Relaxed structures from a DFT study of these cases:
- HfCl4 adsorbed on a full inhibitor layer of butanal (bound by butanal + H* → C4H9O*; 3.0 per nm²) on hydroxylated monoclinic ZrO2(-111), with 4.5 bridging OH per nm²
- the reaction [C4H8O]H* + HfCl4 → [C4H8O]HfCl3* + HCl at a full inhibitor layer of butanal (bound by butanal + H* → C4H9O*; 3.0 per nm²) on hydroxylated monoclinic ZrO2(-111), with 4.5 bridging OH per nm²
- the reaction O-H* + HfCl4 → O-HfCl3* + HCl at a full inhibitor layer of butanal (bound by butanal + H* → C4H9O*; 3.0 per nm²) on hydroxylated monoclinic ZrO2(-111), with 4.5 bridging OH per nm²
- HfCl4 adsorbed on a full inhibitor layer of butanal (bound by butanal + H* → C4H9O*; 3.0 per nm²), less one molecule per cell, on hydroxylated monoclinic ZrO2(-111), with 4.5 bridging OH per nm²
- the reaction O-H* + HfCl4 → O-HfCl3* + HCl at a full inhibitor layer of butanal (bound by butanal + H* → C4H9O*; 3.0 per nm²), less one molecule per cell, on hydroxylated monoclinic ZrO2(-111), with 4.5 bridging OH per nm²
- the reaction [C4H8O]H* + HfCl4 → [C4H8O]HfCl3* + HCl at a full inhibitor layer of butanal (bound by butanal + H* → C4H9O*; 3.0 per nm²), less one molecule per cell, on hydroxylated monoclinic ZrO2(-111), with 4.5 bridging OH per nm²

They can include metastable forms and reference structures, such as a clean host or a free molecule. Learned potentials proposed many of the starting structures, and made any amorphous part.

A slab (C16Cl3H43HfO82Zr36), relaxed in r2SCAN+rVV10 with the first 45 atoms held:
181
Lattice="11.9703 0 0 -4.9808 11.1149 0 0 0 30" pbc="T T F"
H 0.136 2.003 6.001
H 6.455 5.707 6.001
H 0.808 9.414 6
H 7.439 2.711 6.131
H 1.79 6.416 6.131
H -3.862 10.115 6.135
O -0.314 2.757 6.399
O 6.005 6.461 6.4
O 0.357 10.167 6.4
O 7.946 3.331 6.665
O 2.297 7.037 6.664
O -3.355 10.739 6.665
O 10.665 0.424 7.316
O 5.014 4.129 7.315
O -0.636 7.834 7.316
O 4.149 0.677 7.63
O 8.146 0.699 7.563
Zr 9.684 2.355 7.648
O -1.501 4.382 7.631
O 2.496 4.404 7.561
Zr 4.033 6.059 7.648
O -3.155 8.109 7.562
O 4.819 8.087 7.63
Zr -1.617 9.764 7.648
Zr 3.741 2.632 8.046
Zr -1.91 6.337 8.046
Zr 4.411 10.042 8.046
Zr 6.226 0.108 8.101
Zr 0.575 3.813 8.1
Zr 6.894 7.518 8.101
O 1.751 2.014 8.175
O 8.07 5.719 8.178
O 2.42 9.424 8.178
Zr 0.501 0.4 8.405
Zr 6.821 4.106 8.405
Zr 1.17 7.811 8.405
O 5.89 2.14 8.743
O 0.24 5.845 8.743
O 6.559 9.55 8.743
O -0.659 2.231 9.026
O 5.661 5.936 9.027
O 0.01 9.641 9.027
O 8.57 3.07 9.241
O 2.919 6.775 9.241
O -2.731 10.48 9.241
O 3.802 3.031 9.977
O -1.847 6.726 9.983
O 4.476 10.433 10.004
O 6.684 0.181 10.313
O 1.032 3.89 10.306
O 7.348 7.615 10.319
O 0.25 0.315 10.543
O 6.559 4.021 10.541
O 0.92 7.728 10.542
Zr -0.099 5.732 10.843
Zr 5.554 2.033 10.865
Zr 6.204 9.464 10.896
O 4.237 0.465 11.009
O -1.4 4.173 11.049
O 4.904 7.882 11.015
Zr 6.06 6.035 11.146
Zr 0.406 9.752 11.138
Zr -0.266 2.331 11.151
Zr 8.61 3.552 11.27
Zr 2.975 7.261 11.25
Zr -2.675 10.962 11.255
O 9.761 1.735 11.431
O -1.559 9.152 11.427
O 4.1 5.443 11.451
Zr 8.46 0.159 11.62
Zr 2.796 3.847 11.575
Zr -2.877 7.567 11.568
O 1.791 1.86 11.891
O 8.133 5.582 11.856
O 2.475 9.286 11.876
O 7.308 1.974 12.053
O 1.635 5.685 12.093
O -3.993 9.41 12.124
O 4.486 2.871 12.444
O -1.087 6.642 12.438
O 5.255 10.324 12.538
O 6.163 6.63 13.12
O 0.483 10.264 13.14
O -0.18 2.809 13.179
O 8.939 3.625 13.433
O 3.24 7.341 13.419
O -2.329 11.094 13.479
O 8.106 0.091 13.728
O 2.458 3.777 13.693
O -3.186 7.468 13.68
Zr 1.529 1.787 14.047
O 6.484 3.951 13.955
Zr 7.809 5.49 14.037
Zr 2.186 9.209 14
Zr 2.024 5.777 14.248
Zr 7.684 2.109 14.306
O 0.906 7.619 14.343
Zr -3.508 9.462 14.296
O 0.286 0.149 14.375
Zr 4.556 3.353 14.443
Zr -1.1 6.998 14.386
O 5.725 1.525 14.609
Zr 4.999 7.27 14.648
Zr 5.24 10.793 14.595
Zr -1.308 3.584 14.686
O 0.127 5.212 14.707
Zr -0.575 11.059 14.694
O -1.502 9.023 14.805
O 9.766 1.656 14.912
O 4.033 5.388 14.909
O -2.329 5.42 15.008
O 6.579 8.78 14.973
O 3.992 9.136 14.966
O 3.285 1.809 15.158
O 0.483 2.648 15.721
O 6.786 6.291 15.704
O 1.094 10.079 15.706
O 7.658 2.838 16.188
H 5.857 4.772 16.349
H 0.904 9.426 16.387
O 5.56 3.854 16.543
O 2.078 6.423 16.531
O -3.496 9.409 16.554
O -1.729 10.883 16.686
O 4.921 7.523 16.805
H 2.775 0.59 16.877
C 0.354 3.264 16.939
O -1.071 3.663 16.945
Hf 7.018 7.908 16.941
H 0.93 4.2 16.984
H 4.472 8.354 17.027
C 6.738 3.187 17.135
H -1.612 8.948 17.213
Cl 5.601 10.504 17.2
H 5.498 1.462 17.264
H -1.234 4.537 17.334
H 3.561 5.292 17.301
C -2.36 9.738 17.303
C 2.841 6.111 17.447
H 7.748 0.559 17.497
Cl -2.862 6.68 17.678
H 7.175 3.941 17.804
C 6.204 1.993 17.91
H 0.082 1.441 17.983
H 1.721 2.128 18.057
C 0.649 2.368 18.112
H 2.388 8.762 18.162
C 7.296 1.034 18.372
H 8.951 2.41 18.596
H 0.954 7.836 18.593
H 5.639 2.379 18.766
C 2.803 6.75 18.779
C -2.657 10.033 18.753
H -3.455 10.78 18.82
H 6.822 0.232 18.947
C 1.993 8.033 18.881
H 3.845 6.899 19.092
C 8.389 1.696 19.203
H -3.056 9.115 19.191
H -0.559 9.856 19.186
H 3.834 0.385 19.259
Cl 6.484 7.901 19.321
C 0.341 3.015 19.456
H -0.732 3.218 19.515
H 0.848 3.986 19.526
H 2.419 5.98 19.469
C -1.408 10.467 19.516
H 9.098 0.951 19.569
H 7.972 2.227 20.064
C 2.06 8.614 20.287
H 1.476 9.531 20.368
H 0.249 1.166 20.575
H 1.837 1.938 20.596
C 0.761 2.13 20.62
H 3.092 8.848 20.556
H 1.671 7.906 21.023
C -1.577 10.326 21.023
H -1.736 9.281 21.295
H -2.442 10.89 21.377
H 0.524 2.59 21.58
H -0.698 10.688 21.56

A slab (C16H44O82Zr36), relaxed in r2SCAN+rVV10 with the first 45 atoms held:
178
Lattice="11.9703 0 0 -4.9808 11.1149 0 0 0 27.5" pbc="T T F"
H 0.136 2.003 6.001
H 6.455 5.707 6.001
H 0.808 9.414 6
H 7.439 2.711 6.131
H 1.79 6.416 6.131
H -3.862 10.115 6.135
O -0.314 2.757 6.399
O 6.005 6.461 6.4
O 0.357 10.167 6.4
O 7.946 3.331 6.665
O 2.297 7.037 6.664
O -3.355 10.739 6.665
O 10.665 0.424 7.316
O 5.014 4.129 7.315
O -0.636 7.834 7.316
O 4.149 0.677 7.63
O 8.146 0.699 7.563
Zr 9.684 2.355 7.648
O -1.501 4.382 7.631
O 2.496 4.404 7.561
Zr 4.033 6.059 7.648
O -3.155 8.109 7.562
O 4.819 8.087 7.63
Zr -1.617 9.764 7.647
Zr 3.741 2.632 8.046
Zr -1.91 6.337 8.046
Zr 4.411 10.042 8.046
Zr 6.226 0.108 8.101
Zr 0.575 3.813 8.1
Zr 6.894 7.518 8.101
O 1.751 2.014 8.175
O 8.07 5.719 8.178
O 2.42 9.424 8.178
Zr 0.501 0.4 8.405
Zr 6.821 4.106 8.405
Zr 1.17 7.811 8.405
O 5.89 2.14 8.743
O 0.24 5.845 8.743
O 6.559 9.55 8.743
O -0.659 2.231 9.026
O 5.661 5.936 9.027
O 0.01 9.641 9.027
O 8.57 3.07 9.241
O 2.919 6.775 9.241
O -2.731 10.48 9.241
O 3.791 3.024 9.99
O -1.845 6.733 9.978
O 4.475 10.436 9.983
O 6.673 0.184 10.306
O 1.038 3.885 10.318
O 7.345 7.602 10.304
O 0.25 0.323 10.541
O 6.559 4.022 10.538
O 0.914 7.721 10.542
Zr -0.083 5.73 10.845
Zr 5.538 2.041 10.869
Zr 6.224 9.444 10.852
O 4.24 0.46 11.036
O -1.396 4.166 11.034
O 4.914 7.876 11.033
Zr 0.404 9.742 11.148
Zr -0.26 2.332 11.158
Zr 6.048 6.033 11.151
Zr 8.62 3.546 11.251
Zr 2.97 7.248 11.264
Zr -2.683 10.96 11.274
O 9.759 1.734 11.431
O 4.101 5.438 11.441
O -1.551 9.147 11.442
Zr 8.422 0.167 11.567
Zr 2.789 3.855 11.614
Zr -2.881 7.584 11.56
O 8.131 5.577 11.844
O 1.799 1.854 11.917
O 2.478 9.275 11.866
O 7.309 1.989 12.052
O 1.657 5.694 12.093
O -4.001 9.411 12.077
O -1.128 6.601 12.42
O 4.508 2.89 12.465
O 5.214 10.328 12.45
O -0.162 2.831 13.184
O 6.146 6.553 13.155
O 0.497 10.246 13.152
O 8.98 3.657 13.436
O 3.327 7.381 13.476
O -2.344 11.068 13.512
O 8.107 0.074 13.67
O 2.46 3.77 13.74
O -3.208 7.475 13.67
O 6.549 3.91 14.037
Zr 7.859 5.468 13.974
Zr 2.205 9.197 14.014
Zr 1.534 1.775 14.077
O 0.904 7.613 14.191
O 0.25 0.179 14.306
Zr 7.707 2.087 14.314
Zr -1.081 7.01 14.347
Zr 2.083 5.799 14.368
Zr -3.569 9.459 14.372
Zr 5.229 10.751 14.39
Zr 4.575 3.324 14.466
O 5.755 1.484 14.638
Zr -1.274 3.64 14.672
O 0.121 5.211 14.711
Zr 5.068 7.318 14.701
O 6.433 8.892 14.723
Zr -0.571 11.013 14.71
O -1.485 8.989 14.814
O 9.756 1.635 14.869
O 4.144 5.335 14.872
O -2.358 5.483 15.097
O 3.974 9.225 15.141
O 3.292 1.764 15.199
O 6.726 6.184 15.725
O 1.124 10.033 15.699
O 0.375 2.547 15.764
O 7.751 2.7 16.297
O 2.225 6.547 16.318
H 5.945 4.648 16.368
H 7.21 6.698 16.38
H 0.951 9.41 16.412
O -3.439 9.769 16.447
O 5.639 3.735 16.577
H 3.957 8.243 16.807
H 6.446 10.942 16.763
H 3.078 0.546 16.928
O -1.377 3.401 16.944
O 4.334 7.347 16.902
O -1.41 10.823 16.876
H 9.865 2.751 16.998
H 9.971 0.789 17.129
C -0.058 2.758 17.055
H -1.718 8.841 17.06
H 5.681 1.23 17.228
C 6.774 3.054 17.199
C -2.344 9.725 17.241
H 3.695 5.468 17.263
C 3.205 6.448 17.254
C 10.908 0.4 17.542
H 0.555 3.533 17.535
C 6.239 1.841 17.942
H 7.187 3.79 17.91
C -0.141 1.546 17.963
H 0.878 1.169 18.081
H 3.52 2.347 18.121
H 7.117 1.251 18.225
H 1.097 8.158 18.226
H 2.66 8.954 18.207
H 5.022 9.724 18.37
C 2.73 6.829 18.647
H 4.189 3.859 18.694
C 2.064 8.199 18.736
C -2.646 9.835 18.725
C 5.601 10.586 18.706
H -0.448 1.923 18.947
H -3.061 10.825 18.94
C 4.062 2.809 18.952
H 2.031 6.057 18.983
H -3.432 9.108 18.953
C 5.403 2.119 19.19
H -0.599 10.209 19.223
H 6.508 10.204 19.175
H 3.595 6.792 19.317
H -1.095 8.546 19.459
H 5.019 11.107 19.47
C -1.419 9.584 19.589
H 5.223 1.158 19.683
H 3.432 2.753 19.843
H 5.995 2.708 19.9
C 1.878 8.651 20.179
H 1.436 9.647 20.236
H 1.226 7.965 20.724
H 2.838 8.681 20.698
C -1.67 9.867 21.062
H -1.947 10.912 21.216
H -2.484 9.249 21.45
H -0.783 9.666 21.665

A slab (C16Cl3H43HfO82Zr36), relaxed in r2SCAN+rVV10 with the first 45 atoms held:
181
Lattice="11.9703 0 0 -4.9808 11.1149 0 0 0 30" pbc="T T F"
H 0.136 2.003 6.001
H 6.455 5.707 6.001
H 0.808 9.414 6
H 7.439 2.711 6.131
H 1.79 6.416 6.131
H -3.862 10.115 6.135
O -0.314 2.757 6.399
O 6.005 6.461 6.4
O 0.357 10.167 6.4
O 7.946 3.331 6.665
O 2.297 7.037 6.664
O -3.355 10.739 6.665
O 10.665 0.424 7.316
O 5.014 4.129 7.315
O -0.636 7.834 7.316
O 4.149 0.677 7.63
O 8.146 0.699 7.563
Zr 9.684 2.355 7.648
O -1.501 4.382 7.631
O 2.496 4.404 7.561
Zr 4.033 6.059 7.648
O -3.155 8.109 7.562
O 4.819 8.087 7.63
Zr -1.617 9.764 7.648
Zr 3.741 2.632 8.046
Zr -1.91 6.337 8.046
Zr 4.411 10.042 8.046
Zr 6.226 0.108 8.101
Zr 0.575 3.813 8.1
Zr 6.894 7.518 8.101
O 1.751 2.014 8.175
O 8.07 5.719 8.178
O 2.42 9.424 8.178
Zr 0.501 0.4 8.405
Zr 6.821 4.106 8.405
Zr 1.17 7.811 8.405
O 5.89 2.14 8.743
O 0.24 5.845 8.743
O 6.559 9.55 8.743
O -0.659 2.231 9.026
O 5.661 5.936 9.027
O 0.01 9.641 9.027
O 8.57 3.07 9.241
O 2.919 6.775 9.241
O -2.731 10.48 9.241
O 3.8 3.034 9.98
O -1.853 6.729 9.988
O 4.48 10.443 9.982
O 6.679 0.193 10.311
O 1.031 3.888 10.311
O 7.35 7.599 10.306
O 0.246 0.309 10.543
O 6.564 4.026 10.534
O 0.911 7.724 10.543
Zr 5.541 2.043 10.865
Zr -0.095 5.74 10.858
Zr 6.231 9.436 10.854
O 4.241 0.458 11.022
O -1.396 4.167 11.041
O 4.913 7.876 11.028
Zr -0.253 2.321 11.137
Zr 0.406 9.744 11.149
Zr 6.047 6.036 11.15
Zr 8.623 3.561 11.251
Zr 2.967 7.255 11.262
Zr -2.677 10.945 11.27
O 4.101 5.442 11.442
O -1.546 9.135 11.44
O 9.762 1.747 11.451
Zr 8.428 0.17 11.567
Zr 2.785 3.86 11.592
Zr -2.873 7.565 11.593
O 1.813 1.85 11.876
O 8.115 5.582 11.863
O 2.478 9.282 11.859
O 7.326 2.011 12.056
O 1.654 5.699 12.079
O -3.995 9.382 12.093
O 4.495 2.88 12.44
O 5.199 10.31 12.446
O -1.139 6.593 12.459
O 0.499 10.256 13.146
O -0.143 2.792 13.159
O 6.149 6.571 13.161
O 9.005 3.764 13.496
O 3.3 7.39 13.465
O -2.337 11.067 13.489
O 8.099 0.075 13.67
O 2.439 3.766 13.709
O -3.183 7.43 13.746
Zr 1.562 1.756 14.037
O 6.531 3.921 13.971
Zr 7.796 5.494 14.008
Zr 2.202 9.212 14.012
O 0.237 0.177 14.221
O 0.881 7.622 14.17
Zr 7.695 2.111 14.305
Zr 2.059 5.793 14.338
Zr 4.559 3.338 14.432
Zr -1.058 7.057 14.411
Zr -3.586 9.481 14.393
Zr 5.225 10.74 14.384
O 5.769 1.494 14.604
Zr -1.24 3.526 14.647
O 0.055 5.204 14.656
Zr 5.03 7.335 14.713
O 6.423 8.898 14.723
Zr -0.572 11.033 14.706
O 9.75 1.636 14.817
O 4.126 5.336 14.793
O -1.494 9.026 14.813
O 3.965 9.216 15.138
O 3.312 1.777 15.152
O -2.45 5.477 15.475
O 0.461 2.526 15.709
O 6.641 6.175 15.689
O 1.115 10.04 15.689
O 7.69 2.796 16.257
H 5.826 4.652 16.348
O 2.287 6.52 16.264
H 0.937 9.456 16.433
O -3.439 9.995 16.399
H 11.349 0.155 16.54
O 5.532 3.728 16.526
H 7.035 6.514 16.507
O -1.172 3.544 16.843
H 3.164 0.698 16.936
O 4.374 7.273 16.928
O -1.378 10.948 16.879
C 0.098 2.842 17.006
H 4.008 8.172 16.994
H -1.783 9.001 17.042
H 5.641 1.194 17.076
H 9.966 1.085 17.185
C 6.677 3.05 17.152
H 3.733 5.37 17.154
C 3.249 6.349 17.217
Cl -0.456 7.065 17.207
C -2.361 9.899 17.231
C 10.907 0.596 17.445
H 0.807 3.561 17.441
Hf -1.975 5.277 17.454
H 7.864 0.539 17.773
C 6.134 1.808 17.827
C -0.078 1.655 17.925
H 7.027 3.764 17.906
H 0.915 1.217 18.048
H 4.873 9.954 18.125
H 1.724 8.444 18.174
Cl 7.991 6.168 18.419
C 7.209 0.984 18.528
H 5.375 2.131 18.549
C 5.695 10.596 18.453
C 2.753 6.603 18.631
H 6.578 9.968 18.561
C -2.675 9.975 18.711
H 1.88 5.959 18.779
H -0.383 2.044 18.903
H -3.341 9.133 18.926
H -3.234 10.884 18.948
H 6.716 0.147 19.034
H 8.696 2.494 19.031
C 2.383 8.047 18.953
H 3.282 8.673 18.954
H 3.524 6.263 19.33
H -0.825 9.029 19.254
H -0.813 10.77 19.443
H 5.429 10.992 19.435
C 8.031 1.785 19.531
Cl -1.065 4.766 19.628
C -1.431 9.878 19.587
H 8.657 1.137 20.146
H 7.388 2.358 20.206
H 0.781 7.57 20.332
C 1.702 8.158 20.31
H 1.45 9.192 20.55
H 2.354 7.78 21.101
C -1.778 9.71 21.059
H -2.348 8.792 21.221
H -2.383 10.545 21.419
H -0.881 9.658 21.678

A slab (C12Cl4H36HfO81Zr36), relaxed in r2SCAN+rVV10 with the first 45 atoms held:
170
Lattice="11.9703 0 0 -4.9808 11.1149 0 0 0 27.5" pbc="T T F"
H 0.136 2.003 6.001
H 6.455 5.707 6.001
H 0.808 9.414 6
H 7.439 2.711 6.131
H 1.79 6.416 6.131
H -3.862 10.115 6.135
O -0.314 2.757 6.399
O 6.005 6.461 6.4
O 0.357 10.167 6.4
O 7.946 3.331 6.665
O 2.297 7.037 6.664
O -3.355 10.739 6.665
O 10.665 0.424 7.316
O 5.014 4.129 7.315
O -0.636 7.834 7.316
O 4.149 0.677 7.63
O 8.146 0.699 7.563
Zr 9.684 2.355 7.648
O -1.501 4.382 7.631
O 2.496 4.404 7.561
Zr 4.033 6.059 7.648
O -3.155 8.109 7.562
O 4.819 8.087 7.63
Zr -1.617 9.764 7.647
Zr 3.741 2.632 8.046
Zr -1.91 6.337 8.046
Zr 4.411 10.042 8.046
Zr 6.226 0.108 8.101
Zr 0.575 3.813 8.1
Zr 6.894 7.518 8.101
O 1.751 2.014 8.175
O 8.07 5.719 8.178
O 2.42 9.424 8.178
Zr 0.501 0.4 8.405
Zr 6.821 4.106 8.405
Zr 1.17 7.811 8.405
O 5.89 2.14 8.743
O 0.24 5.845 8.743
O 6.559 9.55 8.743
O -0.659 2.231 9.026
O 5.661 5.936 9.027
O 0.01 9.641 9.027
O 8.57 3.07 9.241
O 2.919 6.775 9.241
O -2.731 10.48 9.241
O 3.8 3.048 9.976
O -1.844 6.717 9.999
O 4.479 10.444 9.974
O 6.671 0.176 10.297
O 1.03 3.91 10.331
O 7.357 7.595 10.309
O 0.241 0.324 10.543
O 6.565 4.032 10.538
O 0.918 7.72 10.545
Zr 6.234 9.44 10.844
Zr 5.534 2.042 10.86
Zr -0.1 5.752 10.883
O 4.24 0.461 11.013
O -1.4 4.165 11.05
O 4.909 7.878 11.002
Zr 6.06 6.041 11.145
Zr 0.4 9.744 11.148
Zr -0.273 2.351 11.182
Zr -2.683 10.953 11.246
Zr 8.616 3.547 11.254
Zr 2.975 7.261 11.259
O 4.104 5.455 11.45
O -1.548 9.142 11.42
Zr 8.417 0.156 11.548
O 9.764 1.728 11.458
Zr 2.798 3.874 11.582
Zr -2.849 7.569 11.603
O 1.796 1.879 11.856
O 8.144 5.579 11.859
O 2.463 9.276 11.866
O 7.304 1.981 12.024
O 1.66 5.703 12.14
O -3.991 9.398 12.057
O 4.489 2.878 12.438
O 5.173 10.276 12.43
O -1.07 6.617 12.506
O 6.162 6.619 13.134
O 0.482 10.23 13.16
O -0.151 2.88 13.258
O 8.963 3.626 13.433
O -2.316 11.074 13.427
O 3.314 7.404 13.477
O 8.1 0.079 13.651
O 2.473 3.77 13.712
O -3.203 7.499 13.712
O 6.51 3.943 13.913
Zr 1.591 1.748 13.958
Zr 7.849 5.47 13.967
Zr 2.18 9.208 14.019
O 0.21 0.223 14.054
Zr 7.679 2.09 14.267
Zr 2.137 5.758 14.338
O 0.94 7.539 14.33
Zr -3.592 9.523 14.316
Zr 4.586 3.343 14.444
Zr 5.222 10.765 14.353
Zr -1.094 7.101 14.512
O 5.765 1.498 14.624
Zr 5.074 7.379 14.668
O 6.428 8.955 14.749
Zr -0.592 11.043 14.733
Zr -1.379 3.536 14.78
O 4.128 5.378 14.832
O -1.517 9.053 14.827
O 9.741 1.615 14.902
O -2.315 5.452 14.973
O 3.329 1.768 15.073
O 0.317 5.015 15.124
O 3.963 9.25 15.105
O 6.701 6.223 15.706
O 1.094 10.026 15.702
O 7.749 2.916 16.124
O -3.416 10.288 16.189
Cl 0.47 2.201 16.26
H 5.86 4.738 16.317
H 7.156 6.687 16.419
H 0.843 9.417 16.408
O 5.609 3.808 16.514
O 2.16 6.044 16.622
O 4.101 7.32 16.717
H 3.705 8.201 16.823
O -1.371 3.982 16.937
O -1.362 11.041 16.956
H 3.314 0.841 17.092
C 6.821 3.2 17.087
H -2.045 4.643 17.134
Cl -0.721 7.057 17.124
H 5.7 1.402 17.208
Hf 0.591 4.719 17.236
H -2.042 9.174 17.218
C -2.512 10.158 17.208
H 8.002 0.654 17.397
H 3.948 5.436 17.418
C 3.315 6.321 17.392
H 8.154 7.894 17.648
H 7.224 3.966 17.767
C 6.371 1.969 17.855
Cl 2.514 3.46 18.137
H 1.442 8.165 18.141
H 6.811 9.966 18.051
C 7.525 1.072 18.291
H 2.974 8.987 18.459
C -3.14 10.485 18.547
H 1.591 0.437 18.572
H 9.109 2.533 18.577
H 5.786 2.303 18.718
C 7.798 8.149 18.653
H 7.1 0.223 18.836
C 3.002 6.835 18.783
H 6.878 7.592 18.844
C 2.303 8.192 18.815
C 7.568 9.653 18.777
C 8.573 1.772 19.147
H 2.388 6.091 19.294
H 3.948 6.884 19.332
H -3.41 7.793 19.35
H -2.402 10.295 19.333
H 9.318 1.063 19.514
Cl -0.059 5.053 19.53
H 7.171 9.881 19.769
H 8.118 2.252 20.018
C 1.826 8.544 20.218
H 1.331 9.516 20.237
H 1.116 7.794 20.572
H 2.661 8.579 20.921

A slab (C12H36O81Zr36), relaxed in r2SCAN+rVV10 with the first 45 atoms held:
165
Lattice="11.9703 0 0 -4.9808 11.1149 0 0 0 27.5" pbc="T T F"
H 0.136 2.003 6.001
H 6.455 5.707 6.001
H 0.808 9.414 6
H 7.439 2.711 6.131
H 1.79 6.416 6.131
H -3.862 10.115 6.135
O -0.314 2.757 6.399
O 6.005 6.461 6.4
O 0.357 10.167 6.4
O 7.946 3.331 6.665
O 2.297 7.037 6.664
O -3.355 10.739 6.665
O 10.665 0.424 7.316
O 5.014 4.129 7.315
O -0.636 7.834 7.316
O 4.149 0.677 7.63
O 8.146 0.699 7.563
Zr 9.684 2.355 7.648
O -1.501 4.382 7.631
O 2.496 4.404 7.561
Zr 4.033 6.059 7.648
O -3.155 8.109 7.562
O 4.819 8.087 7.63
Zr -1.617 9.764 7.647
Zr 3.741 2.632 8.046
Zr -1.91 6.337 8.046
Zr 4.411 10.042 8.046
Zr 6.226 0.108 8.101
Zr 0.575 3.813 8.1
Zr 6.894 7.518 8.101
O 1.751 2.014 8.175
O 8.07 5.719 8.178
O 2.42 9.424 8.178
Zr 0.501 0.4 8.405
Zr 6.821 4.106 8.405
Zr 1.17 7.811 8.405
O 5.89 2.14 8.743
O 0.24 5.845 8.743
O 6.559 9.55 8.743
O -0.659 2.231 9.026
O 5.661 5.936 9.027
O 0.01 9.641 9.027
O 8.57 3.07 9.241
O 2.919 6.775 9.241
O -2.731 10.48 9.241
O 3.795 3.036 9.984
O -1.844 6.738 9.982
O 4.477 10.441 9.981
O 6.673 0.183 10.306
O 1.037 3.892 10.309
O 7.351 7.601 10.31
O 0.249 0.319 10.54
O 6.564 4.028 10.539
O 0.915 7.727 10.544
Zr -0.087 5.733 10.849
Zr 5.54 2.044 10.867
Zr 6.226 9.441 10.851
O 4.24 0.462 11.024
O -1.404 4.169 11.007
O 4.914 7.876 11.021
Zr -0.262 2.333 11.137
Zr 6.052 6.036 11.162
Zr 0.402 9.745 11.153
Zr 8.62 3.549 11.255
Zr 2.97 7.257 11.265
Zr -2.678 10.961 11.267
O 9.766 1.732 11.446
O -1.551 9.144 11.445
O 4.106 5.446 11.451
Zr 8.422 0.167 11.563
Zr 2.789 3.866 11.601
Zr -2.877 7.574 11.574
O 1.795 1.867 11.895
O 8.136 5.575 11.864
O 2.472 9.286 11.872
O 7.311 1.988 12.047
O 1.659 5.7 12.085
O -3.999 9.408 12.086
O -1.131 6.591 12.438
O 5.196 10.301 12.444
O 4.498 2.887 12.451
O -0.159 2.906 13.142
O 6.165 6.593 13.164
O 0.489 10.254 13.165
O 8.999 3.642 13.444
O 3.326 7.393 13.471
O -2.318 11.071 13.476
O 8.129 0.092 13.677
O 2.463 3.78 13.73
O -3.19 7.474 13.696
Zr 1.56 1.788 14.04
O 6.545 3.926 13.984
Zr 7.872 5.463 14
Zr 2.2 9.202 14.02
O 0.221 0.233 14.171
O 0.892 7.622 14.183
Zr 7.712 2.099 14.316
Zr -3.565 9.501 14.337
Zr 4.583 3.34 14.449
Zr 2.083 5.807 14.36
Zr -1.083 7.006 14.375
Zr 5.234 10.756 14.377
O 5.763 1.496 14.627
Zr -1.231 3.596 14.662
O 0.129 5.211 14.72
Zr 5.067 7.331 14.707
Zr -0.576 11.023 14.73
O 6.455 8.932 14.774
O 4.152 5.354 14.853
O -1.516 8.988 14.908
O 9.801 1.633 14.958
O -2.339 5.442 15.14
O 3.98 9.223 15.133
O 3.312 1.773 15.159
O 0.39 2.599 15.74
O 6.714 6.182 15.726
O 1.139 10.061 15.694
O 7.716 2.818 16.219
O -3.4 10.337 16.244
H 0.117 1.835 16.262
O 2.244 6.565 16.283
H 5.838 4.693 16.362
H 7.163 6.635 16.447
H 1.012 9.517 16.477
O 5.578 3.766 16.566
H 3.969 8.267 16.85
O 4.33 7.365 16.936
H 3.333 0.796 16.981
O -1.312 10.996 16.997
C 6.776 3.144 17.151
H -2.029 9.135 17.189
C -2.483 10.132 17.226
H 5.659 1.345 17.266
H 3.663 5.497 17.318
C 3.181 6.479 17.262
H 7.946 0.619 17.566
H 8.23 7.825 17.702
H 7.182 3.914 17.825
C 6.295 1.931 17.931
H 0.971 8.036 17.887
H 6.876 9.893 18.096
H 2.418 9.002 18.167
C 7.434 1.051 18.432
C 2.615 6.891 18.615
C 1.809 8.184 18.576
C -3.077 10.412 18.595
H 1.661 0.365 18.656
H 8.965 2.556 18.741
C 7.855 8.079 18.699
H 5.675 2.28 18.764
C 7.629 9.583 18.826
H 6.926 7.528 18.859
H 7 0.214 18.988
H 1.966 6.076 18.952
C 8.444 1.782 19.308
H 3.437 6.967 19.333
H -3.377 7.718 19.42
H -2.324 10.198 19.361
H 9.198 1.096 19.699
H 7.228 9.809 19.817
C 1.284 8.59 19.946
H 0.67 9.491 19.886
H 7.957 2.261 20.162
H 0.67 7.795 20.377
H 2.103 8.789 20.641
